Relaxed structures from a DFT study of Zn on Rh's site at the 1/2⟨110⟩ 60° dislocation in Rh (Fm-3m)

They can include metastable forms and reference structures, such as a clean host or a free molecule. Learned potentials proposed many of the starting structures, and made any amorphous part.

The defect in the dipole's cell (Rh629Zn), relaxed in PBEsol with the first 420 atoms held:
630
Lattice="40.6923 0 -0.6684 1.2043 26.2167 0.6924 0 0 8.0214" pbc="T T T"
Rh 19.523 1.009 -0.283
Rh 24.29 0.858 -0.246
Rh 25.884 3.016 -0.175
Rh 21.156 3.115 -0.21
Rh 22.783 5.244 -0.15
Rh 38.204 7.618 -0.202
Rh 30.61 3.037 -0.112
Rh 35.337 3.162 -0.056
Rh 27.461 5.187 -0.125
Rh 32.133 5.243 -0.098
Rh 36.815 5.379 -0.078
Rh 24.398 7.395 -0.107
Rh 29.011 7.377 -0.102
Rh 19.806 7.525 -0.113
Rh 33.62 7.463 -0.122
Rh 25.966 9.565 -0.075
Rh 21.406 9.667 -0.066
Rh 40.088 3.338 0.003
Rh 22.964 11.813 -0.026
Rh 23.121 18.385 0.141
Rh 2.021 7.829 0.24
Rh 22.22 22.829 0.285
Rh 23.88 24.935 0.37
Rh 0.868 5.543 0.703
Rh 2.701 1.299 0.774
Rh 7.524 1.367 0.937
Rh 4.237 3.482 0.891
Rh 17.13 1.117 1.041
Rh 12.33 1.321 1.006
Rh 9.119 3.534 1.036
Rh 40.47 7.722 1.049
Rh 21.91 0.917 1.071
Rh 23.523 3.05 1.142
Rh 18.78 3.206 1.115
Rh 13.991 3.427 1.091
Rh 5.761 5.64 1.101
Rh 28.246 3.013 1.191
Rh 25.124 5.201 1.198
Rh 29.797 5.202 1.227
Rh 20.435 5.313 1.179
Rh 34.471 5.305 1.249
Rh 15.682 5.508 1.171
Rh 10.679 5.668 1.161
Rh 22.096 7.448 1.227
Rh 26.704 7.371 1.234
Rh 31.317 7.41 1.23
Rh 35.918 7.533 1.186
Rh 17.535 7.624 1.223
Rh 13.092 7.872 1.235
Rh 32.972 3.09 1.255
Rh 37.709 3.246 1.306
Rh 39.172 5.462 1.281
Rh 8.712 7.89 1.279
Rh 23.683 9.601 1.267
Rh 19.139 9.757 1.275
Rh 14.644 9.988 1.295
Rh 10.167 10.113 1.344
Rh 25.233 11.763 1.299
Rh 20.701 11.896 1.32
Rh 16.198 12.118 1.341
Rh 4.257 7.856 1.431
Rh 5.706 10.07 1.444
Rh 7.198 12.293 1.428
Rh 11.697 12.292 1.371
Rh 22.263 14.033 1.359
Rh 17.765 14.255 1.383
Rh 13.247 14.443 1.402
Rh 8.709 14.504 1.432
Rh 19.325 16.389 1.43
Rh 14.805 16.59 1.442
Rh 2.382 25.305 1.436
Rh 2.685 12.212 1.54
Rh 4.172 14.444 1.496
Rh 5.676 16.668 1.478
Rh 10.244 16.691 1.451
Rh 20.916 18.511 1.486
Rh 16.405 18.732 1.489
Rh 7.199 18.879 1.478
Rh 11.812 18.861 1.483
Rh 22.987 20.644 1.546
Rh 18.137 20.854 1.539
Rh 4.077 21.012 1.474
Rh 13.427 21.012 1.526
Rh 8.749 21.069 1.501
Rh 5.6 23.218 1.488
Rh 7.151 25.407 1.544
Rh 1.209 9.975 1.613
Rh 19.818 22.943 1.608
Rh 15.054 23.141 1.586
Rh 10.326 23.24 1.551
Rh 11.919 25.398 1.622
Rh 21.478 25.03 1.687
Rh 16.687 25.248 1.658
Rh 0.304 1.219 2.051
Rh 1.797 3.434 2.077
Rh 5.11 1.342 2.204
Rh 9.931 1.367 2.315
Rh 6.673 3.512 2.323
Rh 3.327 5.594 2.303
Rh 24.29 0.858 2.428
Rh 19.523 1.009 2.391
Rh 14.732 1.227 2.363
Rh 16.392 3.313 2.441
Rh 11.568 3.517 2.406
Rh 25.884 3.016 2.499
Rh 21.156 3.115 2.464
Rh 22.783 5.244 2.524
Rh 27.461 5.187 2.549
Rh 18.073 5.403 2.511
Rh 13.223 5.612 2.504
Rh 8.193 5.663 2.482
Rh 38.204 7.618 2.472
Rh 30.61 3.037 2.562
Rh 35.337 3.162 2.617
Rh 32.133 5.243 2.576
Rh 36.815 5.379 2.596
Rh 24.398 7.395 2.567
Rh 29.011 7.377 2.572
Rh 19.806 7.525 2.561
Rh 33.62 7.463 2.552
Rh 15.296 7.746 2.563
Rh 10.905 7.923 2.589
Rh 25.966 9.565 2.599
Rh 21.406 9.667 2.608
Rh 16.886 9.868 2.619
Rh 22.964 11.813 2.648
Rh 40.088 3.338 2.677
Rh 6.492 7.859 2.666
Rh 7.936 10.096 2.723
Rh 12.404 10.082 2.652
Rh 18.446 12.002 2.666
Rh 13.949 12.223 2.691
Rh 9.446 12.31 2.731
Rh 20.013 14.139 2.709
Rh 15.511 14.36 2.73
Rh 4.946 12.263 2.812
Rh 6.442 14.485 2.795
Rh 10.978 14.492 2.751
Rh 21.568 16.268 2.755
Rh 17.072 16.499 2.775
Rh 7.96 16.694 2.798
Rh 12.528 16.655 2.783
Rh 23.121 18.385 2.815
Rh 18.676 18.633 2.826
Rh 4.893 18.845 2.82
Rh 14.114 18.809 2.823
Rh 9.506 18.885 2.816
Rh 6.413 21.054 2.822
Rh 3.238 23.165 2.794
Rh 4.764 25.371 2.82
Rh 2.021 7.829 2.913
Rh 3.464 10.04 2.855
Rh 20.527 20.749 2.879
Rh 15.775 20.943 2.871
Rh 11.086 21.055 2.852
Rh 17.43 23.051 2.935
Rh 7.963 23.243 2.859
Rh 12.687 23.206 2.908
Rh 9.538 25.418 2.928
Rh 22.22 22.829 2.959
Rh 23.88 24.935 3.044
Rh 19.08 25.14 3.009
Rh 14.3 25.339 2.979
Rh 2.701 1.299 3.447
Rh 0.868 5.543 3.376
Rh 7.524 1.367 3.611
Rh 4.237 3.482 3.565
Rh 21.91 0.917 3.744
Rh 17.13 1.117 3.714
Rh 12.33 1.321 3.679
Rh 9.119 3.534 3.71
Rh 40.47 7.722 3.722
Rh 23.523 3.05 3.816
Rh 18.78 3.206 3.788
Rh 13.991 3.427 3.765
Rh 15.682 5.508 3.845
Rh 5.761 5.64 3.775
Rh 10.679 5.668 3.835
Rh 28.247 3.013 3.864
Rh 32.972 3.09 3.929
Rh 25.124 5.201 3.871
Rh 29.797 5.202 3.901
Rh 20.435 5.313 3.852
Rh 34.471 5.305 3.923
Rh 22.096 7.448 3.901
Rh 26.704 7.371 3.908
Rh 31.317 7.41 3.904
Rh 35.918 7.533 3.86
Rh 17.535 7.624 3.897
Rh 13.092 7.872 3.909
Rh 23.683 9.601 3.941
Rh 19.139 9.757 3.949
Rh 37.709 3.246 3.98
Rh 39.172 5.462 3.955
Rh 8.712 7.89 3.953
Rh 14.644 9.988 3.969
Rh 10.167 10.113 4.018
Rh 25.233 11.763 3.972
Rh 20.7 11.896 3.994
Rh 16.198 12.118 4.015
Rh 11.697 12.292 4.044
Rh 22.263 14.033 4.033
Rh 4.257 7.856 4.105
Rh 5.706 10.07 4.117
Rh 7.198 12.293 4.102
Rh 17.765 14.255 4.057
Rh 13.247 14.443 4.076
Rh 8.709 14.504 4.106
Rh 19.325 16.389 4.104
Rh 14.805 16.59 4.116
Rh 10.244 16.691 4.125
Rh 4.077 21.012 4.148
Rh 2.382 25.305 4.11
Rh 2.685 12.212 4.213
Rh 4.172 14.444 4.17
Rh 5.676 16.668 4.152
Rh 20.916 18.511 4.16
Rh 16.405 18.732 4.162
Rh 7.199 18.879 4.152
Rh 11.812 18.861 4.156
Rh 22.987 20.644 4.22
Rh 18.137 20.854 4.213
Rh 13.427 21.012 4.2
Rh 8.749 21.069 4.175
Rh 5.6 23.218 4.161
Rh 10.326 23.24 4.225
Rh 7.151 25.407 4.217
Rh 1.209 9.975 4.286
Rh 19.818 22.943 4.282
Rh 15.054 23.141 4.26
Rh 16.687 25.248 4.332
Rh 11.919 25.398 4.295
Rh 21.478 25.03 4.36
Rh 0.304 1.219 4.725
Rh 1.797 3.434 4.751
Rh 5.11 1.342 4.877
Rh 14.732 1.227 5.036
Rh 9.931 1.367 4.989
Rh 6.672 3.512 4.996
Rh 3.327 5.594 4.977
Rh 24.29 0.858 5.102
Rh 19.523 1.009 5.065
Rh 21.156 3.115 5.138
Rh 16.392 3.313 5.115
Rh 11.568 3.517 5.079
Rh 38.204 7.618 5.146
Rh 25.884 3.016 5.173
Rh 30.61 3.037 5.236
Rh 22.783 5.244 5.198
Rh 27.461 5.187 5.223
Rh 32.133 5.243 5.25
Rh 18.073 5.403 5.184
Rh 13.223 5.612 5.177
Rh 8.193 5.663 5.156
Rh 24.398 7.395 5.241
Rh 29.011 7.377 5.246
Rh 19.806 7.525 5.234
Rh 33.62 7.463 5.226
Rh 15.296 7.746 5.237
Rh 35.337 3.162 5.291
Rh 40.088 3.338 5.35
Rh 36.815 5.379 5.27
Rh 6.492 7.859 5.34
Rh 10.905 7.923 5.263
Rh 25.966 9.565 5.272
Rh 21.406 9.667 5.282
Rh 16.886 9.868 5.293
Rh 12.404 10.082 5.325
Rh 22.964 11.813 5.321
Rh 18.446 12.002 5.34
Rh 7.936 10.096 5.397
Rh 13.949 12.223 5.365
Rh 9.446 12.31 5.404
Rh 20.013 14.139 5.382
Rh 15.511 14.36 5.403
Rh 10.978 14.492 5.425
Rh 21.568 16.268 5.429
Rh 17.072 16.499 5.448
Rh 3.464 10.04 5.529
Rh 4.946 12.263 5.486
Rh 6.442 14.485 5.469
Rh 7.96 16.694 5.472
Rh 12.528 16.655 5.456
Rh 23.121 18.385 5.488
Rh 18.676 18.633 5.5
Rh 4.893 18.845 5.494
Rh 14.114 18.809 5.497
Rh 9.506 18.885 5.49
Rh 15.775 20.943 5.544
Rh 6.413 21.054 5.496
Rh 11.086 21.055 5.526
Rh 3.238 23.165 5.468
Rh 7.963 23.243 5.533
Rh 4.764 25.371 5.494
Rh 2.021 7.829 5.587
Rh 20.527 20.749 5.552
Rh 22.22 22.829 5.633
Rh 17.43 23.051 5.608
Rh 12.687 23.206 5.582
Rh 9.538 25.418 5.602
Rh 23.88 24.935 5.718
Rh 19.08 25.14 5.682
Rh 14.3 25.339 5.653
Rh 0.868 5.543 6.05
Rh 2.701 1.299 6.121
Rh 4.237 3.482 6.239
Rh 7.524 1.367 6.284
Rh 21.91 0.917 6.418
Rh 17.13 1.117 6.388
Rh 12.33 1.321 6.353
Rh 13.991 3.427 6.438
Rh 9.119 3.534 6.383
Rh 5.761 5.64 6.449
Rh 40.47 7.722 6.396
Rh 23.523 3.05 6.489
Rh 28.247 3.013 6.538
Rh 18.78 3.206 6.462
Rh 25.124 5.201 6.545
Rh 20.435 5.313 6.526
Rh 15.682 5.508 6.518
Rh 10.679 5.668 6.509
Rh 35.918 7.533 6.533
Rh 32.972 3.09 6.603
Rh 29.797 5.202 6.575
Rh 34.471 5.305 6.596
Rh 39.172 5.462 6.629
Rh 22.096 7.448 6.574
Rh 26.704 7.371 6.581
Rh 31.317 7.41 6.577
Rh 17.535 7.624 6.571
Rh 8.712 7.89 6.627
Rh 13.092 7.872 6.583
Rh 23.683 9.601 6.614
Rh 19.139 9.757 6.622
Rh 14.644 9.988 6.643
Rh 25.233 11.763 6.646
Rh 37.709 3.246 6.654
Rh 10.167 10.113 6.691
Rh 20.701 11.896 6.667
Rh 16.198 12.118 6.689
Rh 11.697 12.292 6.718
Rh 22.263 14.033 6.706
Rh 17.765 14.255 6.731
Rh 4.257 7.856 6.778
Rh 5.706 10.071 6.791
Rh 7.198 12.293 6.775
Rh 4.172 14.444 6.843
Rh 13.247 14.443 6.75
Rh 8.709 14.504 6.78
Rh 19.325 16.389 6.778
Rh 14.805 16.59 6.79
Rh 5.676 16.668 6.826
Rh 10.244 16.691 6.799
Rh 20.916 18.511 6.834
Rh 16.405 18.732 6.836
Rh 7.199 18.879 6.826
Rh 11.812 18.861 6.83
Rh 4.077 21.012 6.821
Rh 8.749 21.069 6.848
Rh 5.6 23.218 6.835
Rh 2.382 25.305 6.784
Rh 2.685 12.212 6.887
Rh 22.987 20.644 6.893
Rh 18.137 20.854 6.886
Rh 13.427 21.012 6.874
Rh 15.054 23.141 6.934
Rh 10.326 23.24 6.898
Rh 7.151 25.407 6.891
Rh 1.209 9.975 6.96
Rh 19.818 22.943 6.956
Rh 21.478 25.03 7.035
Rh 16.687 25.248 7.006
Rh 11.919 25.398 6.969
Rh 0.304 1.219 7.398
Rh 1.797 3.434 7.424
Rh 5.11 1.342 7.551
Rh 14.732 1.227 7.71
Rh 9.931 1.367 7.662
Rh 6.672 3.512 7.67
Rh 3.327 5.594 7.651
Rh 16.392 3.313 7.788
Rh 11.568 3.517 7.753
Rh 8.193 5.663 7.829
Rh 18.073 5.403 7.858
Rh 13.223 5.612 7.851
Rh 15.296 7.746 7.911
Rh 10.905 7.924 7.936
Rh 6.492 7.859 8.014
Rh 16.886 9.868 7.967
Rh 12.404 10.082 7.999
Rh 18.446 12.002 8.014
Rh 13.949 12.223 8.038
Rh 7.936 10.096 8.07
Rh 9.446 12.31 8.078
Rh 20.013 14.139 8.057
Rh 15.511 14.36 8.078
Rh 6.442 14.485 8.143
Rh 10.978 14.492 8.1
Rh 21.568 16.268 8.102
Rh 17.072 16.499 8.123
Rh 7.96 16.694 8.146
Rh 12.528 16.655 8.131
Rh 3.238 23.165 8.142
Rh 3.464 10.04 8.202
Rh 4.946 12.263 8.16
Rh 18.676 18.633 8.174
Rh 4.893 18.845 8.168
Rh 14.114 18.809 8.171
Rh 9.506 18.885 8.164
Rh 20.527 20.749 8.227
Rh 15.775 20.943 8.219
Rh 6.413 21.054 8.171
Rh 11.086 21.055 8.2
Rh 7.963 23.243 8.207
Rh 4.764 25.371 8.168
Rh 17.43 23.051 8.283
Rh 12.687 23.206 8.256
Rh 14.3 25.339 8.327
Rh 9.538 25.418 8.276
Rh 19.08 25.14 8.357
Rh 39.64 9.877 -0.299
Rh 29.057 0.851 -0.174
Rh 35.098 9.699 -0.168
Rh 36.581 11.944 -0.229
Rh 33.529 14.045 -0.151
Rh 33.827 0.947 -0.065
Rh 30.534 9.588 -0.099
Rh 27.503 11.753 -0.053
Rh 32.039 11.811 -0.114
Rh 38.598 1.122 0.005
Rh 24.515 13.965 0.008
Rh 29.017 13.966 -0.044
Rh 26.048 16.143 0.04
Rh 30.517 16.195 -0.048
Rh 31.985 18.422 0
Rh 27.502 18.365 0.109
Rh 25.526 20.588 0.218
Rh 30.446 20.619 0.275
Rh 27.087 22.722 0.341
Rh 28.682 24.891 0.435
Rh 31.96 22.782 0.464
Rh 35.341 20.701 0.647
Rh 33.506 24.952 0.592
Rh 36.809 22.911 0.695
Rh 38.29 25.121 0.696
Rh 40.083 20.875 0.779
Rh 41.564 23.092 0.761
Rh 40.326 14.305 0.942
Rh 38.702 18.635 0.906
Rh 38.846 12.042 1.032
Rh 37.263 16.376 1.008
Rh 26.671 0.839 1.119
Rh 37.374 9.779 1.111
Rh 35.794 14.114 1.101
Rh 31.445 0.884 1.223
Rh 32.818 9.634 1.21
Rh 34.31 11.872 1.174
Rh 31.268 13.993 1.247
Rh 32.755 16.218 1.22
Zn 34.195 18.448 1.162
Rh 36.209 1.03 1.308
Rh 28.251 9.563 1.253
Rh 29.773 11.778 1.26
Rh 26.768 13.947 1.324
Rh 28.281 16.163 1.339
Rh 23.809 16.174 1.402
Rh 29.729 18.401 1.404
Rh 1.113 16.555 1.546
Rh 25.309 18.332 1.468
Rh 2.59 18.792 1.496
Rh 28.013 20.592 1.573
Rh 24.64 22.739 1.645
Rh 32.85 20.654 1.709
Rh 29.529 22.748 1.722
Rh 26.277 24.889 1.734
Rh 31.096 24.916 1.835
Rh 34.398 22.805 1.952
Rh 35.899 25.03 1.992
Rh 37.717 20.787 2.087
Rh 39.191 23.005 2.07
Rh 40.688 25.221 2.067
Rh 40.988 18.722 2.192
Rh 41.112 12.136 2.287
Rh 39.53 16.473 2.27
Rh 36.417 18.528 2.301
Rh 39.64 9.876 2.374
Rh 36.581 11.943 2.444
Rh 38.059 14.21 2.353
Rh 35.006 16.256 2.447
Rh 29.057 0.849 2.501
Rh 35.098 9.698 2.505
Rh 33.528 14.041 2.522
Rh 33.826 0.947 2.609
Rh 30.534 9.587 2.574
Rh 27.503 11.752 2.62
Rh 32.038 11.808 2.561
Rh 29.017 13.966 2.631
Rh 30.511 16.189 2.622
Rh 38.599 1.122 2.678
Rh 24.515 13.965 2.682
Rh 26.048 16.143 2.714
Rh 31.942 18.412 2.687
Rh 3.393 16.621 2.842
Rh 27.502 18.365 2.784
Rh 1.739 20.95 2.798
Rh 1.902 14.384 2.884
Rh 25.526 20.588 2.892
Rh 30.428 20.618 2.948
Rh 27.086 22.722 3.014
Rh 31.962 22.775 3.142
Rh 28.681 24.891 3.109
Rh 35.322 20.697 3.314
Rh 33.506 24.952 3.265
Rh 36.805 22.909 3.369
Rh 41.564 23.092 3.435
Rh 38.297 25.126 3.37
Rh 40.084 20.877 3.45
Rh 40.326 14.304 3.614
Rh 38.695 18.637 3.571
Rh 38.847 12.04 3.705
Rh 37.262 16.378 3.679
Rh 26.671 0.839 3.793
Rh 37.373 9.781 3.787
Rh 34.308 11.865 3.847
Rh 35.796 14.106 3.779
Rh 34.184 18.414 3.836
Rh 31.445 0.883 3.897
Rh 28.251 9.562 3.927
Rh 32.817 9.633 3.884
Rh 29.769 11.771 3.934
Rh 31.269 13.993 3.922
Rh 32.754 16.217 3.885
Rh 36.209 1.03 3.982
Rh 26.767 13.946 3.998
Rh 28.279 16.159 4.013
Rh 23.81 16.174 4.076
Rh 25.311 18.332 4.143
Rh 29.718 18.402 4.082
Rh 1.114 16.555 4.22
Rh 2.59 18.791 4.17
Rh 28.001 20.595 4.249
Rh 24.639 22.74 4.318
Rh 32.856 20.654 4.389
Rh 29.526 22.746 4.397
Rh 26.277 24.889 4.408
Rh 31.096 24.911 4.506
Rh 34.401 22.81 4.627
Rh 39.191 23.006 4.742
Rh 35.9 25.029 4.665
Rh 40.689 25.221 4.741
Rh 37.727 20.789 4.762
Rh 39.533 16.469 4.941
Rh 40.972 18.721 4.863
Rh 39.641 9.876 5.048
Rh 41.112 12.136 4.961
Rh 38.064 14.208 5.025
Rh 36.436 18.527 4.991
Rh 36.577 11.957 5.118
Rh 35.006 16.279 5.122
Rh 29.058 0.849 5.174
Rh 30.534 9.587 5.248
Rh 35.099 9.698 5.179
Rh 32.038 11.811 5.234
Rh 33.528 14.042 5.197
Rh 33.827 0.947 5.282
Rh 27.503 11.752 5.295
Rh 29.018 13.965 5.304
Rh 30.514 16.19 5.297
Rh 31.96 18.414 5.341
Rh 38.598 1.123 5.352
Rh 24.516 13.965 5.355
Rh 26.049 16.144 5.388
Rh 3.393 16.621 5.516
Rh 27.515 18.362 5.461
Rh 1.738 20.949 5.471
Rh 1.902 14.384 5.557
Rh 25.523 20.588 5.566
Rh 30.43 20.616 5.621
Rh 27.085 22.722 5.689
Rh 31.961 22.772 5.814
Rh 28.682 24.891 5.783
Rh 33.504 24.953 5.938
Rh 35.34 20.709 5.996
Rh 36.81 22.913 6.043
Rh 38.298 25.128 6.043
Rh 40.088 20.878 6.126
Rh 41.565 23.092 6.109
Rh 38.705 18.635 6.248
Rh 40.326 14.305 6.29
Rh 37.268 16.37 6.348
Rh 38.847 12.041 6.379
Rh 35.796 14.111 6.448
Rh 26.672 0.839 6.467
Rh 37.373 9.78 6.458
Rh 34.308 11.868 6.522
Rh 34.209 18.424 6.506
Rh 31.446 0.884 6.571
Rh 28.251 9.563 6.601
Rh 32.817 9.634 6.558
Rh 29.77 11.772 6.607
Rh 31.269 13.996 6.597
Rh 32.758 16.226 6.569
Rh 36.21 1.031 6.656
Rh 26.767 13.946 6.673
Rh 23.81 16.174 6.749
Rh 28.281 16.159 6.688
Rh 25.31 18.332 6.815
Rh 29.729 18.402 6.761
Rh 2.588 18.791 6.842
Rh 1.114 16.555 6.893
Rh 28.007 20.594 6.922
Rh 24.64 22.739 6.993
Rh 32.874 20.658 7.064
Rh 29.531 22.746 7.071
Rh 26.277 24.889 7.082
Rh 31.094 24.916 7.181
Rh 34.401 22.815 7.303
Rh 35.899 25.03 7.338
Rh 37.727 20.789 7.437
Rh 39.195 23.008 7.416
Rh 40.689 25.221 7.415
Rh 40.987 18.721 7.539
Rh 41.112 12.136 7.635
Rh 39.531 16.473 7.617
Rh 38.06 14.209 7.7
Rh 36.465 18.517 7.655
Rh 35.012 16.276 7.797
Rh 1.738 20.951 8.146
Rh 1.902 14.384 8.231
Rh 3.393 16.621 8.19
